Relaxed point defects in PbTi2O5 (Pmmn)

Each is one defect in a periodic cell, named by the atoms that it adds and removes. Nearby atoms may have rearranged, and its site needn't be the most stable one. Unless it was free, the lattice is the bulk crystal's, which may come from another functional.

One interstitial Pb atom (O60Pb13Ti24, charge +4), loosely relaxed in r2SCAN:
97
Lattice="0 0 10.1426 11.2311 0 0 0 11.5858 0" pbc="T T T"
O 8.595 6.906 0.006
O 0.926 7.17 0.322
O 0.926 10.206 0.314
Pb 4.631 2.902 0.619
Pb 8.505 2.903 0.637
Pb 0.934 2.902 0.694
Ti 4.599 6.754 1.627
Ti 4.599 10.628 1.62
Ti 8.518 6.779 1.717
Ti 8.519 10.605 1.707
Ti 0.947 6.89 2.026
Ti 0.947 10.494 2.015
O 4.711 8.693 2.053
O 6.547 6.669 2.228
O 8.395 8.693 2.217
O 6.548 10.715 2.217
O 4.673 0.872 2.344
O 6.564 2.901 2.33
O 8.45 0.857 2.395
O 4.674 4.926 2.352
O 8.45 4.941 2.406
O 2.826 2.899 2.488
O 10.29 2.901 2.535
O 2.851 6.681 2.488
O 2.85 10.703 2.48
O 10.282 10.688 2.544
O 0.942 0.816 2.595
O 0.943 4.983 2.604
O 10.282 6.697 2.554
O 0.959 8.694 2.773
Ti 6.555 1.115 2.932
Ti 6.555 4.682 2.943
Ti 2.833 1.096 3.09
Ti 10.292 1.092 3.125
Ti 2.835 4.701 3.097
Ti 10.293 4.707 3.135
Pb 6.495 8.696 3.374
Pb 2.752 8.694 4.416
Pb 10.351 8.696 4.391
O 6.537 1.321 4.629
O 6.536 4.468 4.639
O 2.926 1.273 4.794
O 10.204 1.26 4.829
O 2.929 4.515 4.799
O 10.209 4.532 4.84
O 0.975 7.241 5.294
O 0.977 10.141 5.302
Pb 0.962 2.892 5.644
Pb 4.728 2.892 5.666
Pb 8.408 2.892 5.67
O 8.116 7.217 5.706
O 8.118 10.165 5.716
O 4.971 7.209 5.799
O 4.971 10.173 5.812
Pb 6.533 8.692 6.19
Ti 0.95 6.905 7.007
Ti 0.951 10.472 7.015
O 0.946 0.831 7.429
O 2.752 2.894 7.446
O 10.368 2.894 7.434
O 0.946 4.961 7.422
Ti 8.449 6.8 7.406
Ti 8.45 10.577 7.419
O 6.576 2.894 7.544
Ti 4.67 6.803 7.518
Ti 4.67 10.574 7.534
O 8.457 0.9 7.704
O 8.457 4.892 7.697
O 2.78 6.675 7.695
O 10.335 6.684 7.65
O 0.959 8.687 7.744
O 2.779 10.702 7.703
O 10.336 10.693 7.658
O 4.673 0.907 7.766
O 4.673 4.885 7.757
O 6.581 6.586 8
O 4.949 8.686 8.021
O 8.188 8.686 7.953
O 6.582 10.791 8.009
Ti 10.372 1.138 8.145
Ti 10.372 4.654 8.138
Ti 2.745 1.142 8.168
Ti 2.745 4.65 8.16
Ti 6.571 1.168 8.326
Ti 6.572 4.624 8.318
Pb 10.413 8.684 9.53
Pb 2.673 8.683 9.558
O 10.443 1.357 9.839
O 10.442 4.441 9.833
Pb 6.611 8.681 9.765
O 2.652 1.366 9.861
O 2.653 4.431 9.853
O 6.59 1.39 10.023
O 6.591 4.406 10.016
O 4.535 10.539 10.046
O 4.535 6.835 10.054
O 8.6 10.47 10.139

One interstitial Pb atom (O60Pb13Ti24, charge +2), relaxed in r2SCAN:
97
Lattice="0 0 10.1426 11.2311 0 0 0 11.5858 0" pbc="T T T"
O 1.015 10.283 0.075
O 8.353 10.281 0.075
O 1.031 7.041 0.17
O 8.338 7.044 0.163
O 4.679 10.267 0.293
O 4.676 7.053 0.382
Pb 1.021 2.951 0.542
Pb 8.335 2.951 0.539
Pb 4.677 2.928 0.703
Ti 0.994 10.483 1.784
Ti 8.367 10.48 1.785
Ti 0.993 6.913 1.878
Ti 8.368 6.913 1.872
Ti 4.679 10.504 1.991
Ti 4.679 6.887 2.088
O 10.297 10.772 2.212
O 0.956 0.861 2.307
O 8.399 0.857 2.304
O 10.292 2.921 2.3
O 10.296 6.62 2.313
O 2.754 2.919 2.403
O 6.608 2.918 2.402
O 0.954 4.948 2.398
O 8.403 4.951 2.39
O 4.68 0.887 2.54
O 0.944 8.717 2.496
O 8.42 8.715 2.497
O 2.801 10.747 2.52
O 6.558 10.743 2.519
O 4.68 4.923 2.631
O 2.799 6.653 2.625
O 6.56 6.655 2.617
Ti 10.292 1.113 2.719
O 4.676 8.714 2.687
Ti 10.294 4.695 2.826
Ti 2.786 1.113 3.022
Ti 6.574 1.112 3.021
Ti 2.785 4.688 3.115
Ti 6.575 4.688 3.11
Pb 2.823 8.735 4.449
Pb 6.533 8.738 4.45
O 10.289 0.998 4.477
O 10.288 4.774 4.585
O 2.699 1.343 4.735
O 6.666 1.342 4.734
Pb 10.295 10.279 4.658
O 2.699 4.372 4.815
O 6.668 4.376 4.81
Pb 10.289 7.089 4.762
O 4.675 7.176 5.366
O 4.679 10.236 5.439
O 1.269 7.023 5.561
O 8.082 7.027 5.566
O 1.172 10.362 5.646
O 8.188 10.355 5.647
Pb 1.036 2.826 5.704
Pb 4.68 2.821 5.682
Pb 8.324 2.828 5.703
Ti 4.679 6.87 7.065
Ti 4.68 10.466 7.147
Ti 1.046 6.852 7.27
Ti 8.312 6.854 7.274
O 2.764 2.845 7.413
O 6.596 2.845 7.416
O 4.679 4.853 7.429
Ti 1.019 10.465 7.368
Ti 8.342 10.465 7.368
O 4.679 0.881 7.537
O 10.294 6.596 7.463
O 10.292 2.851 7.596
O 0.969 4.901 7.675
O 8.386 4.903 7.676
O 10.297 10.703 7.692
O 0.955 0.836 7.764
O 8.4 0.834 7.764
O 2.887 6.61 7.813
O 6.47 6.612 7.816
O 4.678 8.651 7.765
O 0.942 8.636 7.889
O 8.419 8.637 7.894
O 2.874 10.712 7.866
O 6.487 10.71 7.866
Ti 2.856 4.633 8.142
Ti 6.5 4.634 8.144
Ti 2.844 1.095 8.232
Ti 6.512 1.095 8.232
Ti 10.293 4.646 8.175
Ti 10.293 1.083 8.297
Pb 2.908 8.621 9.598
Pb 6.451 8.623 9.597
Pb 10.298 8.652 9.588
O 2.908 4.401 9.839
O 6.446 4.404 9.841
O 2.892 1.39 9.923
O 6.458 1.388 9.923
O 10.291 4.534 9.884
O 10.289 1.296 10

One interstitial Pb atom (O60Pb13Ti24, charge +3, atomic moments summing to 0.9 μB), loosely relaxed in r2SCAN:
97
Lattice="0 0 10.1426 11.2311 0 0 0 11.5858 0" pbc="T T T"
O 8.574 6.923 0.034
O 8.577 10.452 0.022
O 0.924 7.149 0.329
O 0.924 10.224 0.317
Pb 4.649 2.903 0.624
Pb 8.491 2.904 0.633
Pb 0.932 2.904 0.711
Ti 4.602 6.753 1.643
Ti 4.602 10.629 1.631
Ti 8.516 6.784 1.742
Ti 8.517 10.601 1.73
Ti 0.947 6.896 2.033
O 4.694 8.693 2.046
Ti 0.947 10.488 2.019
O 8.412 8.694 2.249
O 6.548 10.722 2.237
O 6.569 2.902 2.347
O 6.547 6.663 2.251
O 4.682 0.882 2.358
O 8.444 0.863 2.41
O 4.683 4.916 2.368
O 8.444 4.937 2.422
O 2.83 2.9 2.472
O 10.285 2.902 2.52
O 2.849 6.661 2.49
O 2.849 10.723 2.477
O 10.284 10.705 2.547
O 0.942 0.827 2.603
O 0.942 4.971 2.616
O 10.283 6.679 2.56
O 0.961 8.695 2.748
Ti 6.556 1.115 2.959
Ti 6.556 4.683 2.972
Ti 2.832 1.1 3.09
Ti 10.294 1.098 3.128
Ti 2.833 4.695 3.1
Ti 10.295 4.701 3.141
Pb 6.485 8.697 3.369
Pb 10.31 8.699 4.42
Pb 2.786 8.696 4.452
O 6.537 1.313 4.658
O 6.538 4.475 4.67
O 2.916 1.298 4.793
O 10.222 1.288 4.833
O 2.919 4.488 4.802
O 10.223 4.503 4.845
O 0.986 7.228 5.334
O 0.986 10.157 5.341
O 8.348 7.162 5.604
O 8.351 10.224 5.62
Pb 0.958 2.89 5.68
Pb 4.703 2.888 5.695
Pb 8.42 2.891 5.693
O 4.738 7.153 5.716
O 4.737 10.233 5.732
Pb 6.51 8.697 6.155
Ti 0.952 6.895 7.044
Ti 0.952 10.484 7.053
Ti 8.498 6.81 7.303
Ti 8.499 10.567 7.322
Ti 4.619 6.806 7.426
Ti 4.619 10.57 7.446
O 0.948 0.857 7.464
O 2.767 2.893 7.477
O 10.349 2.894 7.456
O 0.949 4.935 7.456
O 6.576 2.893 7.551
O 8.463 0.896 7.688
O 4.664 4.884 7.743
O 8.462 4.896 7.674
O 10.359 6.668 7.702
O 10.361 10.71 7.715
O 4.663 0.907 7.756
O 2.75 6.656 7.77
O 0.965 8.687 7.761
O 2.749 10.722 7.779
O 6.578 6.629 7.851
O 8.313 8.685 7.914
O 6.579 10.748 7.864
O 4.827 8.684 7.986
Ti 2.753 1.142 8.213
Ti 10.363 1.135 8.174
Ti 2.754 4.65 8.202
Ti 10.363 4.657 8.163
Ti 6.572 1.136 8.281
Ti 6.572 4.655 8.27
Pb 10.394 8.683 9.536
Pb 2.691 8.682 9.574
Pb 6.614 8.675 9.69
O 2.677 1.375 9.907
O 10.416 1.362 9.87
O 2.678 4.423 9.897
O 10.415 4.438 9.859
O 6.598 1.361 9.979
O 6.599 4.437 9.968
O 4.56 6.826 10.074
O 4.561 10.547 10.062

O in place of one Ti atom (O61Pb12Ti23, charge +2), loosely relaxed in r2SCAN:
96
Lattice="0 0 10.1426 11.2311 0 0 0 11.5858 0" pbc="T T T"
O 8.475 7.218 0.228
O 4.429 10.19 0.339
O 8.411 10.195 0.294
O 1.208 10.311 0.262
O 4.311 7.359 0.374
O 1.217 7.719 0.4
Pb 4.628 2.898 0.612
Pb 8.428 2.88 0.578
Pb 0.932 2.966 0.702
O 1.372 7.452 1.684
Ti 8.395 6.845 1.943
Ti 8.427 10.441 2.014
Ti 0.993 10.585 1.964
Ti 4.615 6.881 2.059
Ti 4.602 10.485 2.078
O 4.63 4.937 2.271
O 8.339 4.911 2.319
O 6.525 2.836 2.353
O 2.914 2.899 2.402
O 10.154 2.881 2.391
O 4.669 0.811 2.501
O 8.4 0.77 2.486
O 0.929 0.906 2.472
O 6.475 6.725 2.523
O 6.499 10.638 2.547
O 10.342 10.674 2.469
O 1.166 8.684 2.642
O 0.94 4.715 2.668
O 10.097 6.65 2.719
O 8.383 8.666 2.72
O 2.778 10.778 2.656
Ti 6.499 4.664 2.928
O 4.456 8.734 2.878
Ti 10.261 1.116 3.04
Ti 6.542 1.063 3.054
Ti 2.811 1.163 3.095
Ti 10.324 4.757 3.074
Ti 2.737 4.732 3.174
O 3.122 6.641 3.233
Pb 10.3 8.391 4.281
Pb 6.632 8.672 4.437
Pb 2.863 8.459 4.473
O 6.49 4.479 4.636
O 10.257 1.316 4.747
O 6.538 1.277 4.756
O 2.809 1.381 4.801
O 10.214 4.514 4.785
O 2.832 4.354 4.863
O 1.398 9.951 5.342
O 8.41 10.154 5.252
O 1.274 7.228 5.444
O 8.403 7.17 5.387
O 4.303 10.021 5.387
Pb 0.946 2.925 5.626
Pb 8.426 2.94 5.603
O 4.438 7.28 5.558
Pb 4.672 2.897 5.665
Ti 8.434 10.451 6.944
Ti 1.02 10.406 7.015
Ti 8.43 6.914 7.093
Ti 4.62 10.458 7.056
Ti 1.01 6.906 7.153
Ti 4.625 6.901 7.243
O 0.975 0.769 7.424
O 10.275 2.883 7.438
O 4.639 0.797 7.488
O 8.435 0.761 7.482
O 2.792 2.885 7.462
O 6.58 2.892 7.494
O 0.947 4.957 7.542
O 8.421 4.983 7.539
O 6.504 10.633 7.469
O 10.36 10.622 7.453
O 4.673 4.948 7.601
O 10.339 6.709 7.596
O 6.524 6.716 7.686
O 8.416 8.711 7.811
O 2.807 10.671 7.845
O 2.798 6.64 7.855
O 1.116 8.684 7.92
Ti 10.319 1.059 8.029
O 4.513 8.719 7.97
Ti 2.785 1.109 8.146
Ti 6.552 1.061 8.051
Ti 6.558 4.683 8.149
Ti 10.294 4.675 8.09
Ti 2.799 4.646 8.172
Pb 10.173 8.783 9.521
Pb 6.632 8.686 9.555
Pb 2.902 8.907 9.553
O 6.546 1.189 9.745
O 10.348 1.235 9.725
O 2.761 1.369 9.835
O 10.294 4.463 9.791
O 2.765 4.415 9.871
O 6.576 4.503 9.851

O in place of one Ti atom (O61Pb12Ti23, charge +4), loosely relaxed in r2SCAN:
96
Lattice="0 0 10.1426 11.2311 0 0 0 11.5858 0" pbc="T T T"
O 8.485 7.207 0.285
O 1.212 10.302 0.27
O 4.324 7.35 0.419
O 1.238 7.714 0.409
O 4.435 10.217 0.435
O 8.413 10.229 0.39
Pb 8.404 2.849 0.57
Pb 0.923 2.892 0.564
Pb 4.634 2.878 0.613
O 1.398 7.441 1.685
Ti 8.401 6.824 1.994
Ti 0.993 10.565 1.972
Ti 4.61 6.852 2.093
Ti 8.437 10.443 2.113
Ti 4.59 10.491 2.178
O 4.619 4.894 2.308
O 0.929 0.916 2.38
O 6.527 2.802 2.379
O 2.872 2.877 2.413
O 10.201 2.852 2.382
O 0.942 4.753 2.433
O 8.354 4.868 2.383
O 6.476 6.681 2.546
O 10.363 10.697 2.533
O 6.498 10.67 2.621
O 4.636 0.817 2.697
O 8.435 0.775 2.682
O 1.179 8.675 2.659
O 2.75 10.803 2.708
O 10.107 6.593 2.799
O 8.391 8.646 2.754
Ti 6.501 4.637 2.94
O 4.429 8.708 2.91
Ti 10.41 4.722 3.038
Ti 10.332 1.138 3.081
Ti 2.732 1.181 3.137
Ti 2.646 4.712 3.122
Ti 6.539 1.067 3.154
O 3.112 6.572 3.284
Pb 10.327 8.382 4.315
Pb 2.848 8.438 4.493
Pb 6.641 8.642 4.474
O 6.479 4.433 4.665
O 2.415 1.488 4.847
O 10.643 1.455 4.795
O 2.399 4.273 4.835
O 10.639 4.354 4.767
O 6.531 1.378 4.859
O 1.405 9.937 5.334
O 8.415 10.163 5.251
O 8.42 7.148 5.422
O 4.312 10.033 5.384
O 1.263 7.232 5.468
Pb 0.902 2.911 5.647
Pb 4.701 2.943 5.641
Pb 8.323 2.982 5.584
O 4.431 7.276 5.584
Ti 8.431 10.464 6.939
Ti 1.027 10.388 7.004
Ti 4.621 10.472 7.044
Ti 8.427 6.923 7.128
O 10.557 2.902 7.249
Ti 1.011 6.936 7.182
O 0.975 0.742 7.349
O 2.538 2.906 7.299
O 6.556 2.926 7.325
Ti 4.623 6.913 7.268
O 8.456 0.834 7.377
O 4.621 0.863 7.39
O 4.653 4.909 7.545
O 8.434 4.939 7.492
O 0.947 5.01 7.54
O 10.352 10.634 7.452
O 6.508 10.692 7.457
O 10.328 6.714 7.637
O 6.523 6.682 7.716
O 8.393 8.729 7.821
O 2.818 10.693 7.829
Ti 10.337 1.047 7.928
O 2.809 6.641 7.882
O 1.119 8.702 7.944
Ti 2.779 1.11 8.047
Ti 6.553 1.091 7.955
Ti 10.308 4.701 8.043
O 4.534 8.739 7.983
Ti 2.789 4.656 8.129
Ti 6.553 4.686 8.115
O 6.56 1.261 9.643
O 10.328 1.288 9.613
Pb 6.651 8.718 9.62
Pb 10.165 8.811 9.552
Pb 2.933 8.925 9.586
O 2.779 1.406 9.728
O 10.254 4.381 9.721
O 2.801 4.349 9.812
O 6.574 4.415 9.805

O in place of one Ti atom (O61Pb12Ti23, charge -2), loosely relaxed in r2SCAN:
96
Lattice="0 0 10.1426 11.2311 0 0 0 11.5858 0" pbc="T T T"
O 0.928 10.315 0.227
O 8.51 7.134 0.306
O 4.603 7.15 0.273
O 1.037 7.411 0.282
O 4.739 10.261 0.307
O 8.373 10.252 0.305
Pb 4.658 2.9 0.634
Pb 8.435 2.914 0.637
Pb 0.925 2.958 0.724
O 0.503 7.444 1.505
Ti 0.942 10.552 1.927
Ti 4.68 6.846 1.987
Ti 8.402 6.84 2.021
Ti 4.683 10.467 2.022
Ti 8.423 10.463 2.016
O 6.543 2.834 2.348
O 8.378 4.84 2.339
O 4.71 4.861 2.349
O 2.903 2.876 2.367
O 10.179 2.861 2.382
O 4.694 0.836 2.505
O 8.405 0.826 2.511
O 0.934 0.914 2.499
O 1.005 8.742 2.526
O 10.303 10.742 2.516
O 2.806 10.758 2.513
O 6.546 6.63 2.605
O 6.549 10.703 2.63
O 0.911 4.649 2.661
O 4.715 8.681 2.658
O 8.389 8.685 2.671
O 2.986 6.622 2.785
Ti 6.547 4.646 2.993
O 10.021 6.586 2.97
Ti 2.822 1.127 3.065
Ti 6.55 1.078 3.087
Ti 10.276 1.113 3.07
Ti 10.323 4.723 3.138
Ti 2.748 4.75 3.086
Pb 2.751 8.441 4.297
Pb 10.326 8.491 4.332
Pb 6.544 8.71 4.447
O 6.561 4.418 4.704
O 6.54 1.346 4.787
O 10.279 1.347 4.78
O 2.825 1.37 4.774
O 2.851 4.448 4.795
O 10.234 4.385 4.846
O 0.967 10.236 5.325
O 4.742 10.262 5.343
O 0.94 7.077 5.379
O 4.683 7.111 5.407
O 8.417 7.145 5.43
O 8.391 10.247 5.359
Pb 0.935 2.933 5.652
Pb 4.671 2.928 5.674
Pb 8.424 2.894 5.692
Ti 0.949 10.478 7.012
Ti 4.693 10.5 7.036
Ti 0.942 6.914 7.092
Ti 4.68 6.912 7.109
Ti 8.428 6.915 7.125
Ti 8.427 10.493 7.052
O 0.942 0.868 7.506
O 4.684 0.875 7.536
O 8.433 0.868 7.549
O 2.81 2.916 7.463
O 6.554 2.915 7.495
O 10.304 2.906 7.474
O 0.94 4.944 7.576
O 4.683 4.942 7.584
O 8.427 4.941 7.589
O 2.822 10.737 7.618
O 10.304 10.728 7.622
O 2.806 6.665 7.687
O 6.553 6.661 7.695
O 10.309 6.664 7.686
O 0.944 8.696 7.72
O 4.705 8.71 7.747
O 6.557 10.731 7.653
O 8.409 8.708 7.776
Ti 2.802 1.11 8.117
Ti 6.555 1.105 8.14
Ti 10.314 1.1 8.13
Ti 10.3 4.688 8.148
Ti 2.808 4.692 8.155
Ti 6.553 4.694 8.172
Pb 10.316 8.747 9.54
Pb 2.934 8.789 9.536
Pb 6.608 8.675 9.558
O 2.785 1.314 9.818
O 6.557 1.289 9.836
O 10.329 1.311 9.829
O 2.785 4.456 9.856
O 6.555 4.494 9.874
O 10.327 4.473 9.854

O in place of one Ti atom (O61Pb12Ti23, charge -4), loosely relaxed in r2SCAN:
96
Lattice="0 0 10.1426 11.2311 0 0 0 11.5858 0" pbc="T T T"
O 1.07 6.911 0.073
O 8.442 7.066 0.323
O 0.881 10.21 0.294
O 4.775 10.283 0.311
O 8.321 10.266 0.265
O 4.588 7.136 0.385
Pb 4.627 2.941 0.661
Pb 8.421 2.937 0.68
Pb 0.921 2.994 0.757
Ti 8.397 6.876 2.05
Ti 0.916 10.533 2.016
Ti 4.687 10.513 2.014
Ti 8.396 10.505 1.963
Ti 4.672 6.898 2.101
O 2.891 2.897 2.386
O 6.55 2.894 2.402
O 10.171 2.925 2.415
O 4.696 4.893 2.428
O 8.376 4.894 2.447
O 4.697 0.889 2.515
O 8.377 0.892 2.462
O 2.822 10.824 2.495
O 10.246 10.81 2.51
O 0.915 0.935 2.599
O 8.359 8.727 2.615
O 6.547 10.761 2.631
O 0.915 4.68 2.665
O 6.541 6.659 2.67
O 4.702 8.744 2.691
O 10.118 6.666 2.795
O 0.942 8.915 2.809
O 2.959 6.655 2.869
Ti 6.539 1.124 3.098
Ti 2.816 1.151 3.091
Ti 10.243 1.157 3.077
Ti 6.532 4.687 3.074
Ti 2.743 4.776 3.103
Ti 10.323 4.796 3.137
Pb 10.359 8.587 4.312
Pb 2.622 8.488 4.356
Pb 6.554 8.773 4.477
O 2.872 1.377 4.805
O 6.533 1.375 4.805
O 10.175 1.364 4.784
O 2.832 4.415 4.8
O 6.525 4.427 4.78
O 10.228 4.481 4.847
O 4.989 7.095 5.297
O 8.384 7.13 5.441
O 0.776 7.21 5.352
O 0.928 10.293 5.428
O 4.753 10.305 5.442
O 8.361 10.305 5.488
Pb 8.406 2.908 5.719
Pb 0.94 3.009 5.703
Pb 4.63 2.918 5.755
O 2.846 6.511 6.963
Ti 4.7 6.888 6.976
Ti 0.946 6.897 7.079
Ti 8.42 6.902 7.134
Ti 0.927 10.489 7.122
Ti 4.662 10.468 7.135
Ti 8.418 10.47 7.181
O 0.871 4.842 7.407
O 10.243 2.875 7.468
O 2.775 2.965 7.514
O 0.92 0.891 7.601
O 4.672 0.885 7.594
O 8.395 0.864 7.629
O 6.531 2.919 7.569
O 8.412 4.923 7.601
O 4.654 4.982 7.748
O 6.562 6.645 7.72
O 10.301 6.635 7.728
O 4.628 8.636 7.731
O 2.798 10.765 7.681
O 10.288 10.752 7.705
O 0.899 8.696 7.759
O 8.418 8.67 7.829
O 6.524 10.708 7.772
Ti 10.285 4.669 8.134
Ti 6.535 1.101 8.211
Ti 10.285 1.102 8.188
Ti 2.789 1.157 8.16
Ti 6.534 4.711 8.238
Ti 2.733 4.824 8.242
O 1.852 6.603 8.998
Pb 6.581 8.645 9.569
Pb 10.481 8.448 9.667
Pb 2.796 8.686 9.703
O 10.336 4.435 9.838
O 2.796 1.345 9.863
O 6.548 1.314 9.906
O 10.275 1.347 9.887
O 2.797 4.326 9.917
O 6.571 4.53 9.942

O in place of one Ti atom (O61Pb12Ti23, charge +1, atomic moments summing to 0.9 μB), loosely relaxed in r2SCAN:
96
Lattice="0 0 10.1426 11.2311 0 0 0 11.5858 0" pbc="T T T"
O 8.492 7.223 0.279
O 0.894 10.307 0.323
O 4.598 7.234 0.374
O 4.695 10.219 0.386
O 8.435 10.213 0.361
Pb 4.644 2.878 0.616
Pb 8.437 2.874 0.579
O 0.92 7.514 0.649
Pb 0.92 2.937 0.691
O 1.028 7.361 1.885
Ti 8.407 6.846 1.985
Ti 0.932 10.591 2.004
Ti 4.693 6.851 2.066
Ti 8.43 10.445 2.082
Ti 4.654 10.491 2.095
O 4.677 4.902 2.329
O 8.361 4.89 2.326
O 6.547 2.83 2.364
O 2.907 2.885 2.372
O 10.154 2.872 2.394
O 4.689 0.829 2.52
O 8.402 0.79 2.517
O 0.912 0.922 2.493
O 0.93 4.688 2.642
O 6.527 6.694 2.615
O 10.316 10.685 2.611
O 2.779 10.783 2.567
O 1.144 8.698 2.72
O 6.528 10.651 2.658
O 10.083 6.636 2.812
O 8.389 8.663 2.755
O 4.487 8.709 2.856
Ti 6.536 4.646 2.974
Ti 2.813 1.149 3.078
Ti 6.549 1.07 3.097
Ti 10.259 1.124 3.083
Ti 2.746 4.73 3.127
Ti 10.323 4.738 3.084
O 3.043 6.65 3.051
Pb 2.877 8.44 4.413
Pb 10.26 8.41 4.358
Pb 6.62 8.669 4.459
O 6.528 4.459 4.683
O 6.533 1.299 4.798
O 10.278 1.338 4.791
O 2.811 1.376 4.785
O 2.844 4.387 4.819
O 10.235 4.485 4.796
O 8.412 10.181 5.225
O 1.413 9.963 5.258
O 4.322 10.022 5.321
O 8.387 7.145 5.384
O 1.306 7.188 5.383
O 4.414 7.22 5.485
Pb 0.948 2.945 5.631
Pb 8.427 2.949 5.647
Pb 4.665 2.918 5.668
Ti 1.031 10.411 6.94
Ti 8.429 10.485 6.919
Ti 4.623 10.458 6.997
Ti 1.01 6.922 7.102
Ti 8.427 6.915 7.091
Ti 4.629 6.92 7.193
O 0.973 0.799 7.4
O 10.3 2.909 7.423
O 6.52 10.695 7.422
O 10.347 10.678 7.426
O 4.646 0.819 7.47
O 8.437 0.81 7.459
O 2.801 2.908 7.469
O 6.559 2.912 7.48
O 0.962 4.965 7.545
O 10.335 6.68 7.547
O 4.665 4.962 7.606
O 8.421 4.975 7.565
O 6.528 6.693 7.657
O 0.976 8.7 7.732
O 8.423 8.73 7.742
O 2.806 10.684 7.709
O 2.8 6.677 7.829
O 4.645 8.727 7.827
Ti 6.55 1.076 8.039
Ti 10.328 1.078 8.007
Ti 2.79 1.109 8.102
Ti 10.306 4.69 8.092
Ti 2.802 4.669 8.181
Ti 6.553 4.693 8.159
Pb 10.159 8.878 9.475
Pb 6.585 8.691 9.55
Pb 2.94 8.879 9.592
O 6.568 1.212 9.736
O 10.333 1.255 9.705
O 2.768 1.32 9.801
O 10.321 4.474 9.795
O 2.764 4.425 9.882
O 6.577 4.485 9.858

O in place of one Ti atom (O61Pb12Ti23, charge +3, atomic moments summing to 0.9 μB), loosely relaxed in r2SCAN:
96
Lattice="0 0 10.1426 11.2311 0 0 0 11.5858 0" pbc="T T T"
O 8.493 7.215 0.333
O 0.877 10.287 0.336
O 4.591 7.227 0.415
Pb 0.914 2.855 0.547
O 4.709 10.263 0.496
O 8.426 10.253 0.473
Pb 4.655 2.846 0.613
Pb 8.415 2.841 0.576
O 0.913 7.519 0.627
O 1.041 7.348 1.857
Ti 8.411 6.822 2.029
Ti 0.924 10.563 2.018
Ti 4.681 6.817 2.096
Ti 8.436 10.445 2.196
Ti 4.639 10.493 2.209
O 0.903 0.924 2.399
O 6.546 2.788 2.385
O 10.199 2.849 2.394
O 2.861 2.855 2.375
O 0.932 4.727 2.404
O 8.377 4.847 2.383
O 4.658 4.852 2.366
O 6.522 6.648 2.628
O 2.749 10.806 2.616
O 4.651 0.83 2.74
O 8.436 0.795 2.715
O 1.152 8.68 2.726
O 6.526 10.675 2.75
O 10.339 10.702 2.688
O 8.397 8.634 2.798
O 10.098 6.578 2.88
O 4.45 8.676 2.888
Ti 6.534 4.614 2.974
Ti 10.414 4.71 3.045
Ti 10.324 1.144 3.121
Ti 2.733 1.163 3.114
Ti 2.655 4.706 3.077
O 3.031 6.581 3.106
Ti 6.548 1.07 3.199
Pb 2.864 8.415 4.437
Pb 10.293 8.391 4.389
Pb 6.628 8.619 4.497
O 6.519 4.422 4.698
O 2.416 1.489 4.825
O 10.646 1.468 4.831
O 2.416 4.287 4.79
O 10.67 4.351 4.773
O 6.543 1.397 4.903
O 8.418 10.184 5.21
O 1.419 9.939 5.256
O 4.335 10.033 5.311
O 8.404 7.115 5.421
O 1.304 7.202 5.427
O 4.407 7.208 5.518
Pb 4.709 2.972 5.64
Pb 8.348 3.001 5.62
Pb 0.926 2.923 5.653
Ti 1.037 10.397 6.93
Ti 8.425 10.497 6.899
Ti 4.634 10.47 6.978
Ti 8.425 6.927 7.131
Ti 1.015 6.96 7.148
O 10.576 2.935 7.245
Ti 4.636 6.939 7.226
O 0.976 0.771 7.312
O 8.462 0.883 7.347
O 2.554 2.933 7.29
O 6.546 2.953 7.32
O 4.629 0.889 7.362
O 10.337 10.686 7.416
O 6.527 10.752 7.401
O 8.44 4.93 7.524
O 4.651 4.923 7.554
O 0.965 5.03 7.557
O 10.325 6.696 7.603
O 6.531 6.662 7.7
O 8.388 8.753 7.745
O 2.822 10.701 7.691
O 0.979 8.726 7.786
O 4.684 8.752 7.832
Ti 6.553 1.112 7.931
Ti 10.345 1.071 7.898
O 2.819 6.689 7.872
Ti 2.786 1.111 7.993
Ti 2.796 4.686 8.138
Ti 6.552 4.694 8.132
Ti 10.323 4.717 8.055
Pb 10.142 8.924 9.512
O 6.574 1.282 9.622
O 10.324 1.304 9.585
Pb 6.592 8.733 9.634
Pb 2.967 8.925 9.63
O 2.782 1.366 9.684
O 10.277 4.389 9.733
O 2.809 4.35 9.818
O 6.57 4.398 9.821
